Relaxed structures from a DFT study of an O vacancy near the interface of nitrided SiO2 on the polar faces of 4H-SiC

They can include metastable forms and reference structures, such as a clean host or a free molecule. Learned potentials proposed many of the starting structures, and made any amorphous part.

A periodic cell (C83H3N13O61Si122), relaxed in HSE06:
282
Lattice="11.0972 0 0 -0.4268 11.089 0 -0.4669 -0.38 26.8402" pbc="T T T"
C 7.999 0.707 0.585
C 2.039 2.091 0.721
C 0.202 7.968 0.722
C 10.132 2.951 0.845
C 6.326 6.546 0.781
C 3.362 7.34 0.833
C 1.222 5.095 0.896
N 8.386 8.806 0.929
N 5.421 9.588 0.928
N 10.558 10.987 0.936
N 5.02 1.405 0.956
N 7.109 3.627 1.007
N 4.21 4.314 0.991
N 9.255 5.842 1.041
N 2.475 10.275 0.966
Si 9.744 1.144 1.348
Si 2.076 8.518 1.304
Si 10.061 9.303 1.343
Si 7.105 10.012 1.304
Si 1.603 0.334 1.38
Si 6.689 1.923 1.382
Si 3.775 2.63 1.381
Si 0.781 3.369 1.447
Si 2.977 5.634 1.394
Si 8.043 7.094 1.421
Si 4.986 7.865 1.355
Si 4.153 10.773 1.392
Si 8.781 4.157 1.47
Si 5.847 4.804 1.455
Si -0.146 6.274 1.5
C 9.696 1.15 3.247
C 1.993 8.529 3.249
C 10.133 9.261 3.249
C 7.147 10.048 3.229
C 1.591 0.401 3.272
C 6.723 1.873 3.272
C 3.723 2.611 3.279
C 0.759 3.353 3.315
C 8.843 4.106 3.333
C 5.868 4.849 3.326
C 2.897 5.579 3.308
C -0.107 6.307 3.35
C 7.99 7.074 3.304
C 5.043 7.808 3.281
C 4.154 10.754 3.282
Si 6.286 0.154 3.899
Si 3.3 0.888 3.903
Si 0.316 1.624 3.897
Si 8.418 2.369 3.908
Si 5.436 3.111 3.909
Si 2.471 3.861 3.918
Si 10.563 4.58 3.938
Si 7.565 5.349 3.938
Si 4.592 6.092 3.918
Si 1.616 6.812 3.909
Si 9.701 7.555 3.92
Si 6.719 8.317 3.902
Si 3.719 9.017 3.877
Si 0.739 9.753 3.886
Si 8.85 10.504 3.873
C 6.287 0.149 5.804
C 3.3 0.886 5.803
C 0.311 1.621 5.794
C 8.422 2.363 5.804
C 5.443 3.106 5.803
C 2.458 3.846 5.812
C 10.561 4.581 5.82
C 7.568 5.339 5.823
C 4.592 6.075 5.814
C 1.6 6.805 5.812
C 9.699 7.55 5.812
C 6.718 8.298 5.81
C 3.72 9.019 5.795
C 0.735 9.753 5.793
C 8.847 10.495 5.78
Si 1.591 0.382 6.4
Si 9.702 1.122 6.399
Si 6.716 1.871 6.419
Si 3.736 2.612 6.41
Si 0.749 3.346 6.41
Si 8.844 4.097 6.408
Si 5.861 4.837 6.422
Si 2.887 5.576 6.412
Si -0.114 6.318 6.408
Si 7.993 7.063 6.428
Si 5.007 7.798 6.418
Si 2.018 8.527 6.421
Si 10.129 9.271 6.415
Si 7.142 10.012 6.419
Si 4.15 10.74 6.415
C 1.593 0.372 8.288
C 9.7 1.111 8.285
C 6.716 1.87 8.317
C 3.742 2.609 8.296
C 0.746 3.342 8.301
C 8.837 4.095 8.287
C 5.858 4.828 8.318
C 2.887 5.57 8.3
C -0.124 6.316 8.294
C 7.992 7.052 8.326
C 5.002 7.786 8.32
C 2.014 8.52 8.33
C 10.127 9.268 8.317
C 7.137 10.005 8.319
C 4.149 10.735 8.321
Si -0.107 -0.099 8.933
Si 7.996 0.637 8.934
Si 5.006 1.372 8.935
Si 2.045 2.083 8.883
Si 10.101 2.844 8.863
Si 7.14 3.599 8.93
Si 4.152 4.332 8.936
Si 1.173 5.102 8.88
Si 9.276 5.81 8.925
Si 6.28 6.553 8.938
Si 3.297 7.287 8.948
Si 0.301 8.029 8.944
Si 8.421 8.779 8.938
Si 5.429 9.502 8.944
Si 2.439 10.243 8.948
C 10.091 2.836 10.718
C 1.172 5.107 10.746
C -0.102 -0.097 10.848
C 7.997 0.636 10.837
C 5.001 1.366 10.837
C 2.053 2.065 10.751
C 7.145 3.599 10.831
C 4.152 4.326 10.847
C 9.275 5.801 10.831
C 6.28 6.546 10.841
C 8.422 8.781 10.839
C 3.286 7.274 10.863
C 0.285 8.02 10.861
C 5.422 9.486 10.852
C 2.431 10.233 10.868
Si 0.739 3.333 11.13
Si 9.716 1.145 11.433
Si 6.708 1.874 11.432
Si 3.712 2.598 11.449
Si 8.871 4.064 11.427
Si 7.996 7.049 11.422
Si 7.128 10.002 11.447
Si 1.596 0.393 11.497
Si 5.865 4.82 11.457
Si 2.854 5.538 11.463
Si -0.118 6.274 11.46
Si 4.993 7.752 11.483
Si 1.992 8.501 11.468
Si 10.124 9.28 11.468
Si 4.148 10.727 11.454
C 0.74 3.32 12.858
C 9.735 1.167 13.341
C 6.691 1.881 13.307
C 8.002 7.053 13.295
C 7.119 10.007 13.341
C 3.692 2.606 13.365
C 8.905 4.049 13.359
C 5.896 4.823 13.372
C 2.833 5.494 13.402
C -0.129 6.243 13.414
C 4.974 7.716 13.415
C 1.971 8.487 13.368
C 10.113 9.302 13.395
C 4.143 10.706 13.353
C 1.593 0.405 13.512
Si 6.265 0.157 13.933
Si 0.366 1.836 13.887
Si 8.412 2.352 13.921
Si 2.221 3.73 13.863
Si -0.368 4.374 13.874
Si 7.641 5.321 13.884
Si 9.683 7.566 13.931
Si 3.695 8.978 13.917
Si 8.809 10.551 13.945
Si 3.341 0.883 13.999
Si 5.425 3.12 13.974
Si 4.554 5.952 14.04
Si 1.57 6.726 13.99
Si 6.704 8.262 13.959
Si 0.711 9.729 14.068
C 0.759 3.307 15.171
H 6.73 8.256 15.441
O 7.841 5.452 15.515
O 3.653 0.96 15.623
O 8.401 2.178 15.563
O 3.487 8.91 15.551
O 8.573 10.72 15.593
N 6.316 0.399 15.678
N 5.387 3.095 15.74
O 4.533 5.654 15.686
N 9.521 7.72 15.675
N 1.606 6.765 15.781
N 0.717 9.354 15.848
Si 7.933 0.743 16.183
Si 2.134 8.391 16.247
Si 5.074 1.455 16.27
H 0.749 3.257 16.261
Si 8.922 6.266 16.369
O 10.288 5.339 16.516
Si 5.009 4.476 16.721
Si 10.459 8.71 16.703
Si 0.593 6.049 16.928
O 6.103 5.171 17.717
O 7.926 0.851 17.763
O 3.923 3.897 17.824
O 8.262 6.683 17.752
O -0.057 7.445 17.774
O 2.498 8.336 17.794
O 4.925 1.49 17.883
O 9.829 9.543 17.915
O 1.076 5.527 18.408
Si 6.882 6.326 18.519
Si 3.999 2.54 18.724
O 6.011 7.681 18.673
O 0.263 0.604 18.792
O 2.513 1.924 18.889
Si 10.005 10.443 19.247
Si 7.608 0.363 19.259
Si 0.355 6.709 19.314
Si 2.466 8.813 19.322
O 5.997 10.336 19.292
O 2.045 10.363 19.35
Si 1.71 0.705 19.529
Si 5.543 8.828 19.722
O 8.545 10.77 19.752
O 7.452 5.815 19.931
O 3.941 8.71 19.923
O 1.384 7.742 19.992
O 7.43 1.702 20.131
O 10.178 6.18 20.138
O 4.613 2.705 20.192
O -0.377 9.807 20.582
O 8.907 3.872 20.847
Si 8.785 5.491 20.781
O 1.403 0.872 21.114
O 6.208 8.477 21.133
Si 7.892 2.689 21.341
Si 5.097 2.556 21.727
Si 0.201 10.714 21.84
O 6.505 3.357 21.857
O 5.423 1.037 22.197
O 8.535 6.098 22.233
O 7.596 10.438 22.161
O 8.611 1.848 22.514
Si 6.612 9.214 22.503
O 10.504 0.104 22.743
O 3.916 3.056 22.671
O 1.259 9.985 22.799
Si 8.949 0.345 23.026
O 2.192 7.135 22.997
O 1.851 4.456 23.235
O 5.322 9.788 23.268
O 7.373 8.157 23.402
Si 7.667 6.588 23.504
Si 5.281 0.206 23.587
O 6.302 5.75 23.661
Si 1.344 5.913 23.687
O -0.242 6.082 23.779
Si 3.115 3.676 23.916
O 3.732 0.165 23.957
Si 1.996 10.36 24.204
Si 2.813 7.5 24.519
O 8.616 0.01 24.581
O 4.39 7.261 24.591
O 4.174 4.613 24.687
O 6.149 0.834 24.809
Si 5.18 5.864 24.829
O 8.517 6.483 24.845
O 2.502 2.601 24.948
O 2.41 8.99 24.925
O 1.478 0.161 25.142
O -0.11 2.155 25.233
Si 10.007 6.047 25.188
O 1.96 6.257 25.166
O 8.249 2.349 25.387
O 9.924 4.461 25.521
Si 7.603 0.846 25.563
Si 1.381 1.685 25.691
Si 9.699 2.904 25.879
O 5.982 5.945 26.21
O -0.432 7.174 26.168
H 0.784 4.737 26.649

A periodic cell (C166H6N26O123Si244, charge +2), relaxed in HSE06:
565
Lattice="10.6704 11.089 0 -11.524 11.089 0 -0.4669 -0.38 26.8402" pbc="T T T"
C -3.534 11.794 0.563
C 7.556 11.781 0.563
C 3.284 7.304 0.729
C -9.493 13.162 0.717
C 1.604 13.158 0.736
C 2.863 18.387 0.704
C -0.222 19.037 0.694
C -0.974 2.932 0.828
C -4.756 6.522 0.758
C 0.196 7.962 0.764
C -1.395 14.034 0.823
C -5.192 17.605 0.78
C 1.205 5.069 0.89
N -2.719 8.794 0.919
N 8.371 8.786 0.912
N -5.69 9.571 0.893
N 5.399 9.56 0.894
N -0.554 10.975 0.93
N 10.543 10.972 0.916
N -6.518 12.472 0.945
C 0.787 16.152 0.884
N -1.836 5.84 1.014
N 2.446 10.249 0.97
N -8.648 10.254 0.958
N 4.578 12.466 0.95
N -4.43 14.701 0.997
N 6.671 14.7 0.993
N -7.331 15.38 0.988
N 3.769 15.376 0.997
N -2.279 16.916 1.032
Si -6.07 7.859 1.305
Si 5.03 7.857 1.33
Si -3.996 10.014 1.282
Si 7.102 10.003 1.284
Si -1.796 12.23 1.336
Si 9.298 12.214 1.336
Si 1.565 19.642 1.349
Si -1.478 20.376 1.316
Si 0.761 3.333 1.448
Si 2.945 5.517 1.447
Si -3.054 7.088 1.429
Si 1.987 8.563 1.382
Si -1.06 9.305 1.352
Si -6.959 10.761 1.386
Si 4.137 10.762 1.395
Si -9.947 11.414 1.375
Si 1.148 11.421 1.387
Si -4.842 12.995 1.374
Si 6.253 12.992 1.373
Si -7.761 13.681 1.387
Si 3.334 13.684 1.391
Si 2.519 16.611 1.444
Si -3.476 18.167 1.428
Si -2.326 4.138 1.457
Si -0.16 6.259 1.529
Si 0.337 14.429 1.451
Si -2.749 15.229 1.459
Si -5.68 15.866 1.468
Si 5.415 15.871 1.454
Si -0.588 17.342 1.487
C -6.104 7.776 3.214
C 4.991 7.775 3.227
C -0.976 9.247 3.247
C -3.969 10.033 3.205
C 7.125 10.03 3.204
C -1.842 12.227 3.234
C 9.253 12.222 3.231
C 1.564 19.589 3.242
C -1.4 20.329 3.224
C 0.744 3.336 3.308
C -2.266 4.094 3.316
C 2.879 5.57 3.308
C -3.119 7.059 3.296
C 1.989 8.501 3.261
C -6.957 10.736 3.266
C 4.14 10.735 3.273
C -9.947 11.472 3.259
C 1.151 11.473 3.271
C -4.814 12.947 3.26
C 6.283 12.948 3.259
C -7.813 13.684 3.274
C 3.286 13.684 3.279
C 0.319 14.426 3.312
C -2.694 15.179 3.32
C -5.671 15.918 3.324
C 5.429 15.922 3.316
C 2.455 16.657 3.309
C -0.548 17.379 3.334
C -3.549 18.148 3.297
C -0.123 6.288 3.36
Si 0.298 1.604 3.898
Si 2.452 3.831 3.927
Si -0.553 4.559 3.946
Si -3.544 5.332 3.938
Si 4.582 6.063 3.926
Si 1.59 6.79 3.935
Si -1.414 7.545 3.933
Si -4.402 8.302 3.876
Si 6.699 8.3 3.882
Si -7.39 9.008 3.877
Si 3.708 9.011 3.89
Si 0.719 9.748 3.9
Si -2.265 10.495 3.871
Si 8.836 10.486 3.861
Si -5.25 11.232 3.895
Si 5.849 11.232 3.896
Si -8.239 11.96 3.904
Si 2.859 11.964 3.912
Si -0.129 12.699 3.904
Si -3.119 13.445 3.908
Si 7.978 13.443 3.903
Si -6.098 14.178 3.915
Si 4.999 14.183 3.913
Si 2.026 14.923 3.929
Si -0.978 15.653 3.939
Si -3.968 16.419 3.94
Si 4.155 17.156 3.919
Si 1.163 17.879 3.921
Si -1.836 18.629 3.92
Si 0.294 20.829 3.883
C 0.299 1.607 5.785
C 2.446 3.836 5.805
C -0.55 4.567 5.817
C -3.542 5.326 5.814
C 4.579 6.064 5.805
C 1.587 6.792 5.815
C -1.413 7.54 5.81
C -4.404 8.285 5.78
C 6.693 8.284 5.783
C -7.388 9.005 5.781
C 3.71 9.005 5.789
C 0.725 9.739 5.79
C -2.265 10.483 5.771
C 8.834 10.479 5.763
C -5.25 11.228 5.792
C 5.848 11.228 5.793
C -8.236 11.963 5.794
C 2.862 11.964 5.801
C -0.128 12.698 5.791
C -3.113 13.441 5.796
C 7.983 13.441 5.792
C -6.093 14.182 5.798
C 5.004 14.184 5.798
C 2.02 14.925 5.809
C -0.976 15.659 5.814
C -3.968 16.415 5.815
C 4.152 17.154 5.803
C 1.16 17.881 5.807
C -1.838 18.627 5.802
C 0.299 20.826 5.778
Si 0.735 3.333 6.414
Si -2.267 4.083 6.413
Si 2.876 5.563 6.423
Si -0.131 6.304 6.418
Si -3.123 7.052 6.427
Si -6.105 7.785 6.423
Si 4.995 7.785 6.426
Si 2.007 8.516 6.433
Si -0.983 9.261 6.422
Si -3.972 10 6.415
Si 7.128 9.999 6.414
Si -6.958 10.729 6.417
Si 4.141 10.731 6.422
Si -9.944 11.458 6.401
Si 1.153 11.462 6.409
Si -1.836 12.201 6.404
Si 9.261 12.198 6.397
Si -4.818 12.948 6.424
Si 6.278 12.95 6.423
Si -7.797 13.688 6.415
Si 3.3 13.691 6.419
Si 0.309 14.425 6.418
Si -2.691 15.174 6.414
Si -5.672 15.912 6.428
Si 5.423 15.914 6.428
Si 2.448 16.654 6.421
Si -0.555 17.394 6.417
Si -3.545 18.14 6.426
Si 1.58 19.603 6.427
Si -1.407 20.347 6.416
C -1.408 1.103 8.274
C 0.736 3.334 8.292
C -2.272 4.088 8.281
C -5.252 4.821 8.315
C 2.879 5.561 8.297
C -0.135 6.309 8.291
C -3.119 7.046 8.317
C -6.106 7.778 8.314
C 4.993 7.777 8.314
C -9.092 8.511 8.323
C 2.005 8.512 8.328
C -0.98 9.261 8.313
C -3.972 9.994 8.307
C 7.127 9.994 8.305
C -6.958 10.726 8.313
C 4.139 10.727 8.316
C -9.94 11.452 8.279
C 1.156 11.453 8.287
C -1.834 12.192 8.281
C -4.817 12.95 8.311
C 6.279 12.951 8.31
C -7.79 13.691 8.29
C 3.305 13.691 8.296
C 0.31 14.425 8.298
C -2.696 15.177 8.284
C -5.674 15.909 8.312
C 2.45 16.652 8.298
C -0.56 17.398 8.291
C -3.542 18.134 8.316
C -1.405 20.349 8.307
Si -1.006 2.836 8.862
Si -3.968 3.591 8.935
Si 1.164 5.093 8.883
Si -1.833 5.803 8.928
Si -4.828 6.546 8.944
Si 0.291 8.022 8.949
Si -2.687 8.772 8.941
Si -5.678 9.494 8.948
Si 5.421 9.495 8.947
Si -11.64 10.983 8.932
Si -0.543 10.983 8.94
Si -3.537 11.717 8.936
Si 7.56 11.717 8.934
Si -6.526 12.453 8.937
Si 4.57 12.455 8.941
Si -9.487 13.164 8.882
Si 1.608 13.166 8.892
Si -1.431 13.926 8.869
Si -4.391 14.68 8.936
Si -7.376 15.413 8.943
Si 3.714 15.415 8.948
Si 0.737 16.185 8.892
Si -2.255 16.893 8.934
Si -5.25 17.634 8.943
Si -3.111 19.861 8.939
Si -7.81 7.278 8.957
Si 3.289 7.279 8.954
Si -8.667 10.234 8.953
Si 2.43 10.237 8.956
Si -0.135 19.11 8.951
C -1.013 2.834 10.71
C 1.167 5.105 10.741
C -9.475 13.153 10.741
C -1.438 13.92 10.717
C -3.961 3.595 10.829
C -1.83 5.798 10.826
C -4.824 6.542 10.839
C -2.683 8.778 10.835
C -5.682 9.481 10.848
C 5.415 9.483 10.846
C -11.631 10.991 10.836
C -0.535 10.988 10.847
C -3.534 11.72 10.832
C 7.563 11.721 10.83
C -6.529 12.452 10.831
C 4.566 12.453 10.836
C 1.619 13.15 10.753
C -4.383 14.684 10.829
C -7.371 15.413 10.847
C 0.739 16.194 10.753
C -2.25 16.888 10.834
C -5.247 17.632 10.837
C -3.108 19.867 10.831
C -7.818 7.267 10.864
C 3.281 7.27 10.859
C 0.279 8.016 10.858
C -8.672 10.227 10.864
C 2.424 10.23 10.867
C 3.715 15.413 10.854
C -0.147 19.105 10.858
Si 0.734 3.33 11.128
Si 0.306 14.421 11.144
Si -1.387 1.142 11.43
Si -2.233 4.061 11.429
Si -3.109 7.046 11.427
Si 7.122 9.998 11.449
Si -1.815 12.231 11.437
Si -4.823 12.96 11.436
Si 6.274 12.96 11.437
Si -2.656 15.151 11.435
Si -3.531 18.135 11.431
Si -5.241 4.817 11.466
Si 2.851 5.534 11.465
Si -0.125 6.271 11.462
Si -6.113 7.749 11.491
Si 4.99 7.749 11.485
Si -9.113 8.493 11.483
Si 1.987 8.498 11.47
Si -0.981 9.277 11.472
Si -3.978 10 11.453
Si -6.956 10.724 11.457
Si 4.142 10.725 11.459
Si -9.932 11.482 11.495
Si 1.162 11.48 11.507
Si -7.816 13.686 11.451
Si 3.276 13.686 11.462
Si -5.655 15.909 11.472
Si 2.416 16.627 11.49
Si -0.547 17.364 11.487
Si -1.405 20.369 11.47
C 0.736 3.324 12.853
C 0.308 14.411 12.868
C -1.367 1.172 13.33
C -3.1 7.054 13.297
C -3.985 10.007 13.342
C 7.111 10.008 13.335
C -6.957 10.71 13.348
C -1.795 12.253 13.337
C -4.838 12.971 13.306
C 6.258 12.972 13.307
C -3.523 18.146 13.294
C -2.197 4.051 13.355
C -5.207 4.824 13.375
C 2.833 5.494 13.396
C -0.133 6.244 13.411
C -6.129 7.718 13.416
C 4.971 7.717 13.408
C -9.13 8.483 13.368
C 1.969 8.487 13.364
C -0.989 9.3 13.395
C 4.137 10.708 13.354
C -7.832 13.7 13.36
C 3.258 13.695 13.373
C -2.618 15.135 13.352
C -5.614 15.918 13.387
C 2.396 16.588 13.431
C -0.553 17.338 13.44
C -1.411 20.401 13.377
C -9.929 11.505 13.484
C 1.161 11.494 13.514
Si 0.364 1.835 13.876
Si -2.69 2.354 13.919
Si 2.219 3.73 13.858
Si -0.372 4.373 13.871
Si -3.462 5.321 13.887
Si -1.419 7.567 13.934
Si -7.415 8.983 13.924
Si 3.694 8.978 13.914
Si -2.296 10.552 13.947
Si 8.806 10.552 13.935
Si -5.267 11.249 13.94
Si 5.833 11.248 13.939
Si -0.071 12.928 13.896
Si -3.116 13.444 13.919
Si 1.782 14.822 13.884
Si -0.799 15.469 13.892
Si -3.854 16.419 13.916
Si -1.844 18.671 13.948
Si 4.557 5.956 14.038
Si 1.57 6.726 13.982
Si -4.402 8.263 13.962
Si 6.705 8.262 13.961
Si -8.186 11.976 13.995
Si 2.909 11.974 14.01
Si -6.099 14.215 13.979
Si 4.992 14.211 13.984
Si -6.549 5.958 14.053
Si -10.38 9.743 14.058
Si 0.709 9.729 14.066
Si 1.14 17.822 14.08
C 0.756 3.306 15.164
C 0.306 14.387 15.181
H -4.37 8.256 15.444
H 6.711 8.257 15.442
O -3.254 5.454 15.517
O -7.613 8.947 15.545
O 3.488 8.911 15.547
O -3.557 16.541 15.528
O -2.704 2.19 15.56
O -2.529 10.72 15.594
O 8.555 10.738 15.57
O -7.876 12.062 15.618
O 3.222 12.052 15.634
O -3.125 13.269 15.558
O 4.529 5.668 15.682
N -1.575 7.72 15.681
N -5.213 11.498 15.686
N 5.879 11.499 15.682
N -6.144 14.193 15.741
N 4.954 14.193 15.749
O 4.141 16.762 15.698
N -2.015 18.866 15.66
N 1.609 6.765 15.771
N 0.721 9.353 15.846
N 0.304 20.523 15.803
N 1.211 17.894 15.86
Si 2.138 8.389 16.24
Si -3.593 11.839 16.184
Si 7.501 11.84 16.179
H 0.747 3.25 16.253
Si -8.972 8.451 16.277
Si -6.46 12.555 16.277
Si 4.641 12.555 16.285
H 0.288 14.364 16.269
Si -2.171 6.262 16.372
Si -2.52 17.407 16.417
O -0.802 5.336 16.512
Si -0.633 8.714 16.703
Si -6.509 15.581 16.717
Si 4.589 15.579 16.733
O -1.15 16.536 16.689
Si -1.045 19.866 16.686
Si 0.603 6.04 16.912
Si 0.191 17.355 17.172
O -4.98 5.166 17.745
O -5.403 16.269 17.694
O -3.283 17.847 17.742
O -0.396 18.779 17.714
O -2.812 6.664 17.769
O -0.043 7.444 17.773
O 2.505 8.322 17.79
O -8.528 8.476 17.806
O 7.492 11.946 17.759
O -3.575 11.95 17.765
O -7.599 15.02 17.826
O 3.496 15.007 17.832
O -1.748 20.783 17.82
O -1.241 9.55 17.926
O -6.615 12.604 17.893
O 4.497 12.603 17.904
O 1.096 5.523 18.393
Si -4.2 6.329 18.534
Si -4.629 17.426 18.506
O 0.737 16.759 18.602
O -5.059 7.689 18.677
O 5.987 7.671 18.681
Si -7.52 13.672 18.735
Si 3.583 13.665 18.747
O 0.302 0.644 18.812
O -0.141 11.702 18.845
O 2.113 13.022 18.956
O -9.002 13.086 18.971
Si -1.499 21.56 19.206
Si 0.383 6.711 19.289
Si 2.489 8.81 19.31
Si -8.62 8.867 19.35
O 6.032 10.334 19.321
O -5.066 10.352 19.295
Si -1.07 10.443 19.263
O 2.051 10.353 19.345
Si -3.887 11.468 19.261
Si 7.207 11.463 19.259
O -8.99 10.439 19.43
Si -9.795 11.835 19.575
Si 1.314 11.789 19.563
Si -5.542 8.846 19.711
Si 5.557 8.826 19.722
O -2.524 10.788 19.768
O 8.584 10.835 19.774
O -7.126 8.748 19.944
O 3.951 8.722 19.937
O -4.077 16.887 19.918
O -3.614 5.839 19.959
O 1.423 7.719 20.007
Si 0.263 17.482 20.016
O -4.064 12.807 20.14
O 7.009 12.818 20.116
O -1.375 17.317 20.111
O 1.015 18.939 20.079
O -0.867 6.182 20.153
O -6.88 13.879 20.199
O 4.192 13.89 20.218
O -0.363 9.773 20.599
O -0.795 20.918 20.557
Si -2.706 16.614 20.736
O -2.131 3.877 20.848
Si -2.269 5.493 20.772
O -2.576 14.987 20.855
O -4.858 8.485 21.12
O 6.192 8.451 21.146
O 1.032 11.902 21.165
O -10.134 11.992 21.167
Si -3.164 2.695 21.32
Si -3.571 13.8 21.333
O 0.762 16.774 21.39
Si -6.361 13.685 21.706
Si 4.726 13.732 21.73
Si -10.892 10.698 21.824
O 6.149 14.507 21.848
Si 0.226 10.662 21.857
O -4.956 14.463 21.881
O 7.597 10.414 22.155
O -3.479 10.455 22.158
O -6.073 12.159 22.161
O 5.083 12.202 22.151
O -2.956 17.23 22.201
O -2.453 6.097 22.252
O -2.453 1.83 22.491
Si -4.468 9.232 22.478
Si 6.592 9.21 22.498
O -2.844 12.944 22.502
O -7.517 14.214 22.71
O -0.58 0.048 22.774
O 1.271 9.902 22.842
O -9.823 9.953 22.788
O -0.984 11.147 22.775
O 3.604 14.224 22.763
Si -2.539 11.439 23.015
Si 8.535 11.41 23
Si 0.87 16.878 22.993
O 5.295 9.833 23.231
O -5.751 9.815 23.255
O 1.89 4.459 23.378
O -3.702 8.169 23.376
O 7.305 8.152 23.44
Si -3.376 6.612 23.47
Si -6.219 11.326 23.544
Si 4.871 11.362 23.513
O 1.433 15.464 23.5
Si -3.78 17.702 23.481
O 1.907 18.021 23.461
O -4.715 5.733 23.649
O 2.335 7.082 23.569
Si 1.345 5.885 23.661
O -5.105 16.78 23.683
O 3.294 11.407 23.774
O -0.515 17.193 23.752
O -0.148 6.136 23.939
O -7.778 11.327 23.882
Si 3.232 3.663 23.983
Si 2.775 14.77 24.029
Si -9.05 10.383 24.149
Si 2.07 10.454 24.151
O -2.89 11.112 24.574
O 8.177 11.091 24.562
O 4.148 4.762 24.717
O -6.514 7.342 24.679
O 4.664 7.362 24.685
Si -5.808 5.891 24.83
Si 5.324 5.877 24.834
O -2.545 6.559 24.843
Si -8.111 7.543 24.796
O 5.702 11.937 24.794
O -5.364 11.961 24.782
O 3.774 15.796 24.774
O -2.874 17.646 24.794
Si 3.124 7.7 24.89
O -8.537 9.078 24.921
O 2.715 9.218 24.964
O -8.95 13.714 25.008
O -9.998 11.267 25.108
O 1.103 11.276 25.123
O 2.226 13.664 25.076
Si -1.393 17.146 25.109
O -0.063 2.194 25.222
O -0.471 13.283 25.234
Si -1.134 6.041 25.298
O -2.842 2.336 25.37
O -3.244 13.456 25.368
O -1.195 4.448 25.501
Si 7.162 11.924 25.53
Si -3.909 11.957 25.531
O -1.563 15.573 25.492
Si 1.412 1.678 25.686
Si 1.007 12.79 25.703
Si -1.789 14.014 25.85
Si -1.394 2.876 25.862
O 2.56 6.817 26.128
O 2.12 17.824 26.138
O -0.723 18.236 26.141
O -4.989 5.892 26.213
O -0.353 7.14 26.214
O -5.445 16.936 26.238
H 0.755 4.684 26.64
H 0.358 15.776 26.635
